Relaxed structures from a DFT study of interstitial Co inside the layer in free-standing monolayer 2H-MoTe2

They can include metastable forms and reference structures, such as a clean host or a free molecule. Learned potentials proposed many of the starting structures, and made any amorphous part.

A slab (CoMo36Te72, net moment 1 μB), relaxed in rev-vdW-DF2:
109
Lattice="21.2289 0 0 -10.6145 18.3848 0 0 0 20" pbc="T T F"
Te -1.766 5.254 8.087
Te -8.722 17.294 8.094
Te 5.181 17.289 8.085
Te 3.564 2.028 8.196
Te 7.089 2.044 8.206
Te 10.604 2.043 8.203
Te 14.129 2.026 8.191
Te 0.039 2.069 8.166
Te 17.655 2.065 8.165
Te 1.77 5.137 8.194
Te 5.309 5.107 8.217
Te 8.848 5.109 8.211
Te 12.387 5.107 8.215
Te 15.925 5.137 8.191
Te -3.547 8.209 8.21
Te 0.013 8.209 8.209
Te 3.547 8.182 8.204
Te 7.081 8.171 8.211
Te 10.615 8.171 8.21
Te 14.148 8.182 8.204
Te -5.3 11.241 8.205
Te -1.769 11.249 8.207
Te 1.764 11.239 8.204
Te 5.304 11.225 8.203
Te 8.848 11.237 8.217
Te 12.391 11.226 8.206
Te -7.051 14.275 8.215
Te -3.529 14.295 8.208
Te -0.011 14.294 8.206
Te 3.512 14.271 8.208
Te 7.052 14.285 8.193
Te 10.642 14.287 8.195
Te 8.843 17.319 8.167
Te -5.272 17.357 8.214
Te -1.77 17.357 8.206
Te 1.731 17.354 8.209
Co 19.464 1.022 9.629
Mo 7.097 0.007 10.022
Mo 10.594 0.006 10.02
Mo 5.317 3.049 10.016
Mo 12.376 3.046 10.013
Mo 1.817 3.093 9.989
Mo 8.848 3.067 10.022
Mo 15.876 3.092 9.984
Mo -1.766 3.381 9.971
Mo 3.531 6.146 10.014
Mo 7.081 6.13 10.021
Mo 10.615 6.13 10.02
Mo 14.167 6.145 10.013
Mo -3.511 6.15 10.003
Mo -0.023 6.153 10.004
Mo -1.766 9.215 10.018
Mo 1.786 9.209 10.019
Mo 5.312 9.192 10.021
Mo 8.848 9.19 10.021
Mo 12.383 9.191 10.022
Mo 15.908 9.21 10.02
Mo 3.534 12.236 10.019
Mo 14.16 12.237 10.022
Mo -3.535 12.259 10.024
Mo -0.002 12.259 10.023
Mo 7.058 12.257 10.014
Mo 10.635 12.259 10.016
Mo -8.816 15.334 10.009
Mo -5.288 15.312 10.022
Mo -1.769 15.319 10.024
Mo 1.751 15.309 10.017
Mo 5.276 15.331 10.003
Mo 8.846 15.266 9.989
Mo -10.34 18.229 9.981
Mo 6.804 18.226 9.969
Mo -7.071 18.355 10.01
Mo 3.533 18.351 10.002
Te -0.018 2.036 11.688
Te 17.712 2.031 11.68
Te 8.843 17.385 11.685
Te 3.535 2.035 11.816
Te 7.082 2.047 11.836
Te 10.613 2.045 11.834
Te 14.159 2.031 11.81
Te 1.759 5.112 11.813
Te 5.302 5.105 11.819
Te 8.848 5.11 11.832
Te 12.395 5.102 11.816
Te 15.936 5.108 11.811
Te -3.545 8.192 11.818
Te 0.011 8.193 11.819
Te 3.544 8.175 11.834
Te 7.081 8.171 11.832
Te 10.615 8.17 11.833
Te 14.151 8.173 11.834
Te -5.302 11.238 11.84
Te -1.767 11.242 11.837
Te 1.767 11.238 11.837
Te 5.308 11.231 11.834
Te 8.846 11.244 11.818
Te 12.385 11.23 11.836
Te -7.063 14.282 11.822
Te -3.531 14.297 11.839
Te -0.004 14.297 11.837
Te 3.526 14.282 11.818
Te 7.068 14.308 11.812
Te 10.621 14.309 11.816
Te -5.284 17.363 11.823
Te -1.768 17.36 11.839
Te 1.748 17.361 11.818
Te -1.767 5.212 11.907
Te -8.754 17.312 11.915
Te 5.218 17.311 11.906

A slab (CoMo36Te72, charge -1), relaxed in rev-vdW-DF2:
109
Lattice="21.2289 0 0 -10.6145 18.3848 0 0 0 20" pbc="T T F"
Te 0.072 2.085 8.104
Te 17.62 2.083 8.105
Te -1.769 5.239 8.107
Te -8.729 17.295 8.112
Te 5.192 17.295 8.11
Te 8.845 17.278 8.105
Te 3.568 2.022 8.202
Te 7.088 2.039 8.216
Te 10.604 2.039 8.216
Te 14.125 2.022 8.201
Te 1.767 5.139 8.201
Te 5.306 5.105 8.224
Te 8.846 5.106 8.224
Te 12.386 5.105 8.224
Te 15.924 5.14 8.201
Te -3.544 8.211 8.214
Te 0.006 8.21 8.214
Te 3.542 8.182 8.215
Te 7.077 8.171 8.224
Te 10.615 8.171 8.224
Te 14.15 8.182 8.215
Te -5.3 11.24 8.218
Te -1.769 11.25 8.217
Te 1.761 11.239 8.217
Te 5.299 11.227 8.216
Te 8.846 11.237 8.226
Te 12.392 11.227 8.217
Te -7.045 14.274 8.218
Te -3.526 14.292 8.218
Te -0.012 14.292 8.217
Te 3.507 14.274 8.217
Te 7.046 14.284 8.204
Te 10.646 14.284 8.204
Te -5.269 17.348 8.218
Te 1.732 17.348 8.217
Te -1.769 17.354 8.219
Co 19.462 1.019 9.418
Mo 7.095 0 10.031
Mo 10.597 0 10.03
Mo 5.319 3.048 10.022
Mo 12.374 3.048 10.021
Mo 1.81 3.085 9.983
Mo 8.846 3.062 10.032
Mo 15.882 3.086 9.982
Mo -1.768 3.317 9.958
Mo 3.53 6.144 10.021
Mo 7.077 6.128 10.03
Mo 10.615 6.128 10.03
Mo 14.161 6.145 10.021
Mo -3.512 6.16 10.008
Mo -0.026 6.16 10.008
Mo -5.316 9.207 10.029
Mo -1.769 9.218 10.027
Mo 1.778 9.207 10.029
Mo 5.306 9.192 10.032
Mo 8.846 9.191 10.031
Mo 12.385 9.193 10.033
Mo -7.067 12.24 10.031
Mo 3.53 12.24 10.03
Mo -3.533 12.259 10.035
Mo -0.005 12.259 10.034
Mo 7.058 12.254 10.024
Mo 10.633 12.254 10.024
Mo -8.804 15.326 10.012
Mo -5.284 15.307 10.03
Mo -1.769 15.314 10.035
Mo 1.747 15.307 10.029
Mo 5.266 15.326 10.011
Mo 8.846 15.273 9.985
Mo -10.394 18.256 9.962
Mo -7.06 18.346 10.011
Mo 3.524 18.346 10.01
Mo 6.857 18.256 9.961
Te -0.019 2.03 11.691
Te 17.711 2.031 11.69
Te 8.846 17.386 11.693
Te 3.525 2.032 11.813
Te 7.078 2.042 11.843
Te 10.615 2.042 11.842
Te 14.167 2.032 11.812
Te 1.753 5.099 11.81
Te 5.296 5.1 11.826
Te 8.846 5.107 11.839
Te 12.396 5.1 11.826
Te 15.939 5.099 11.81
Te -3.541 8.187 11.828
Te 0.004 8.187 11.828
Te 3.537 8.171 11.841
Te 7.076 8.17 11.84
Te 10.614 8.17 11.84
Te 14.154 8.171 11.842
Te -5.302 11.236 11.847
Te -1.769 11.241 11.848
Te 1.765 11.236 11.846
Te 5.306 11.234 11.843
Te 8.845 11.247 11.828
Te 12.385 11.234 11.844
Te -7.063 14.287 11.832
Te -3.532 14.295 11.85
Te -0.006 14.295 11.849
Te 3.525 14.286 11.831
Te 7.074 14.316 11.814
Te 10.617 14.316 11.815
Te -5.29 17.358 11.832
Te -1.768 17.358 11.847
Te 1.753 17.358 11.83
Te -1.769 5.184 11.891
Te -8.776 17.324 11.896
Te 5.24 17.324 11.894

A slab (CoMo36Te72, charge -2, net moment 3 μB), relaxed in r2SCAN+rVV10:
109
Lattice="21.2375 0 0 -10.6187 18.3922 0 0 0 20" pbc="T T F"
Te -1.774 5.284 8.088
Te -8.714 17.293 8.082
Te 5.16 17.289 8.088
Te 3.543 2.012 8.217
Te 7.083 2.042 8.206
Te 10.613 2.042 8.207
Te 14.154 2.012 8.22
Te 1.745 5.134 8.216
Te 5.295 5.102 8.221
Te 8.848 5.11 8.214
Te 12.401 5.102 8.219
Te 15.954 5.13 8.219
Te -3.546 8.231 8.211
Te 0.005 8.229 8.214
Te 3.539 8.182 8.207
Te 7.079 8.175 8.213
Te 10.618 8.175 8.213
Te 14.157 8.182 8.207
Te -5.301 11.249 8.203
Te 1.758 11.248 8.201
Te 5.303 11.236 8.207
Te 12.393 11.237 8.206
Te -1.771 11.264 8.198
Te 8.848 11.256 8.221
Te -7.042 14.28 8.216
Te -3.524 14.297 8.197
Te -0.02 14.296 8.198
Te 3.497 14.276 8.215
Te 7.046 14.314 8.215
Te 10.648 14.316 8.216
Te 1.72 17.349 8.211
Te -5.268 17.352 8.215
Te -1.772 17.36 8.204
Te 17.712 2.039 8.279
Te -0.013 2.057 8.298
Te 8.834 17.371 8.301
Mo 7.105 0 10.003
Co 19.468 1.024 9.987
Mo 5.319 3.046 10.002
Mo 12.378 3.048 10.002
Mo 1.816 3.096 10
Mo 8.848 3.063 10.003
Mo 15.89 3.088 9.999
Mo -1.758 3.461 9.998
Mo 7.074 6.13 10.003
Mo 10.622 6.129 10.003
Mo 14.169 6.149 10.002
Mo -3.483 6.198 10.001
Mo -0.06 6.192 10.001
Mo 3.527 6.152 10.002
Mo -5.321 9.224 10.003
Mo 1.782 9.226 10.003
Mo 5.307 9.198 10.003
Mo 8.848 9.201 10.003
Mo 12.39 9.199 10.003
Mo -1.771 9.251 10.002
Mo -7.065 12.24 10.003
Mo 3.521 12.237 10.003
Mo -3.531 12.271 10.003
Mo -0.011 12.269 10.003
Mo 7.054 12.262 10.002
Mo 10.642 12.263 10.002
Mo -5.266 15.303 10.003
Mo -1.772 15.316 10.003
Mo 1.723 15.302 10.002
Mo 8.846 15.269 10
Mo -8.773 15.358 10.001
Mo 5.23 15.351 10.001
Mo -10.287 18.196 9.998
Mo 6.747 18.185 9.998
Mo -7.067 18.31 10.001
Mo 3.513 18.31 10.001
Mo -0.028 18.39 10.003
Te 17.714 2.038 11.713
Te -0.016 2.055 11.695
Te 8.835 17.374 11.692
Te 3.541 2.012 11.785
Te 7.082 2.042 11.799
Te 10.613 2.042 11.798
Te 14.156 2.012 11.782
Te 1.743 5.132 11.785
Te 5.294 5.101 11.784
Te 8.848 5.11 11.792
Te 12.402 5.102 11.786
Te 15.955 5.128 11.782
Te -3.546 8.23 11.793
Te 0.005 8.227 11.79
Te 3.539 8.182 11.798
Te 7.079 8.175 11.793
Te 10.618 8.175 11.793
Te 14.157 8.181 11.798
Te -5.301 11.249 11.803
Te 1.758 11.247 11.805
Te 5.303 11.237 11.799
Te 12.392 11.238 11.799
Te -1.771 11.263 11.808
Te 8.848 11.257 11.784
Te -7.044 14.281 11.789
Te -3.525 14.297 11.81
Te -0.02 14.296 11.808
Te 3.499 14.277 11.789
Te 7.047 14.315 11.787
Te 10.647 14.318 11.786
Te 1.721 17.35 11.793
Te -5.27 17.352 11.79
Te -1.772 17.36 11.802
Te -1.774 5.28 11.911
Te -8.717 17.295 11.918
Te 5.163 17.291 11.912

A slab (CoMo36Te72, charge -2, net moment 3 μB), relaxed in rev-vdW-DF2:
109
Lattice="21.2289 0 0 -10.6145 18.3848 0 0 0 20" pbc="T T F"
Te -1.769 5.262 8.071
Te -8.71 17.285 8.071
Te 5.173 17.285 8.071
Te 3.554 2.016 8.205
Te 7.084 2.039 8.206
Te 10.608 2.039 8.206
Te 14.138 2.016 8.205
Te 0.021 2.054 8.196
Te 17.671 2.054 8.196
Te 1.754 5.133 8.205
Te 5.298 5.101 8.212
Te 8.846 5.107 8.214
Te 12.394 5.101 8.212
Te 15.938 5.133 8.205
Te -3.544 8.214 8.212
Te 0.007 8.214 8.212
Te 3.54 8.179 8.206
Te 7.077 8.171 8.214
Te 10.615 8.171 8.214
Te 14.152 8.179 8.206
Te -5.297 11.241 8.202
Te 1.76 11.241 8.202
Te 5.301 11.23 8.206
Te 8.846 11.246 8.212
Te 12.391 11.23 8.206
Te -1.769 11.252 8.202
Te -7.041 14.271 8.212
Te -3.523 14.29 8.202
Te -0.014 14.29 8.202
Te 3.504 14.271 8.212
Te 7.046 14.299 8.205
Te 10.646 14.299 8.205
Te -5.266 17.347 8.212
Te 1.729 17.347 8.212
Te 8.846 17.339 8.196
Te -1.768 17.352 8.202
Co 19.46 1.021 9.655
Mo 1.813 3.089 9.993
Mo 5.317 3.05 10.012
Mo 8.846 3.061 10.018
Mo 12.375 3.05 10.012
Mo 15.879 3.089 9.993
Mo -1.769 3.43 9.981
Mo 3.532 6.143 10.012
Mo 7.069 6.123 10.017
Mo 10.623 6.123 10.017
Mo 14.16 6.143 10.012
Mo -3.485 6.166 10.006
Mo -0.052 6.166 10.006
Mo -5.318 9.217 10.017
Mo -1.769 9.232 10.017
Mo 1.781 9.217 10.017
Mo 5.305 9.193 10.018
Mo 8.846 9.201 10.017
Mo 12.387 9.193 10.018
Mo -7.06 12.234 10.017
Mo 3.523 12.234 10.017
Mo -3.532 12.259 10.019
Mo -0.005 12.259 10.019
Mo 7.061 12.254 10.012
Mo 10.631 12.255 10.012
Mo -8.786 15.347 10.006
Mo -5.272 15.3 10.017
Mo -1.768 15.314 10.019
Mo 1.735 15.3 10.017
Mo 5.248 15.347 10.006
Mo 8.846 15.27 9.993
Mo -10.297 18.201 9.982
Mo 6.76 18.201 9.982
Mo -7.07 18.32 10.006
Mo 3.533 18.32 10.006
Mo -3.51 18.382 10.017
Mo -0.027 18.382 10.017
Te -0.032 2.024 11.668
Te 17.723 2.024 11.668
Te 8.846 17.4 11.668
Te 3.532 2.019 11.804
Te 7.079 2.041 11.827
Te 10.613 2.041 11.827
Te 14.16 2.019 11.804
Te 1.746 5.112 11.804
Te 5.293 5.098 11.816
Te 8.846 5.107 11.821
Te 12.399 5.098 11.816
Te 15.946 5.112 11.804
Te -3.543 8.202 11.814
Te 0.006 8.202 11.815
Te 3.538 8.173 11.827
Te 7.078 8.17 11.821
Te 10.614 8.17 11.821
Te 14.154 8.173 11.827
Te -5.299 11.239 11.834
Te -1.769 11.248 11.836
Te 1.762 11.239 11.834
Te 5.305 11.234 11.827
Te 12.386 11.234 11.827
Te 8.846 11.252 11.816
Te -7.051 14.278 11.814
Te -3.526 14.292 11.836
Te -0.011 14.292 11.836
Te 3.514 14.278 11.815
Te 7.06 14.316 11.804
Te 10.632 14.316 11.804
Te -5.276 17.352 11.814
Te -1.768 17.354 11.834
Te 1.739 17.352 11.814
Te -1.769 5.23 11.928
Te -8.738 17.301 11.929
Te 5.201 17.301 11.929
